Relaxed structures from a DFT study of the gas-phase ligand exchange SiHCl3 + Al(C2H5)3 → SiHCl2CH2CH3 + Al(C2H5)2Cl

They can include metastable forms and fragments. Learned potentials proposed many of the starting structures.

The products' complex (1 Al, 6 C, 3 Cl, 16 H and 1 Si atoms, singlet), relaxed in ωB97X-D3(BJ):
27
pbc="F F F"
Cl 0.472 -0.321 -2.123
Si 1.533 1.588 0.463
H 2.549 0.999 -0.415
Cl 2.501 2.5 2.017
Cl 0.521 -0.014 1.388
Al -0.204 -1.562 -0.497
C -2.123 -1.466 -0.168
H -2.619 -2.198 -0.833
H -2.33 -1.825 0.858
C -2.738 -0.075 -0.38
H -3.827 -0.06 -0.204
H -2.565 0.287 -1.407
H -2.293 0.671 0.3
C 0.281 2.73 -0.266
H -0.29 2.153 -1.01
H 0.845 3.495 -0.83
C -0.643 3.382 0.77
H -0.077 3.997 1.486
H -1.384 4.03 0.278
H -1.196 2.624 1.346
C 0.986 -3.049 -0.079
H 0.751 -3.422 0.935
H 0.736 -3.886 -0.758
C 2.481 -2.716 -0.195
H 3.126 -3.583 0.029
H 2.737 -2.367 -1.208
H 2.771 -1.912 0.503
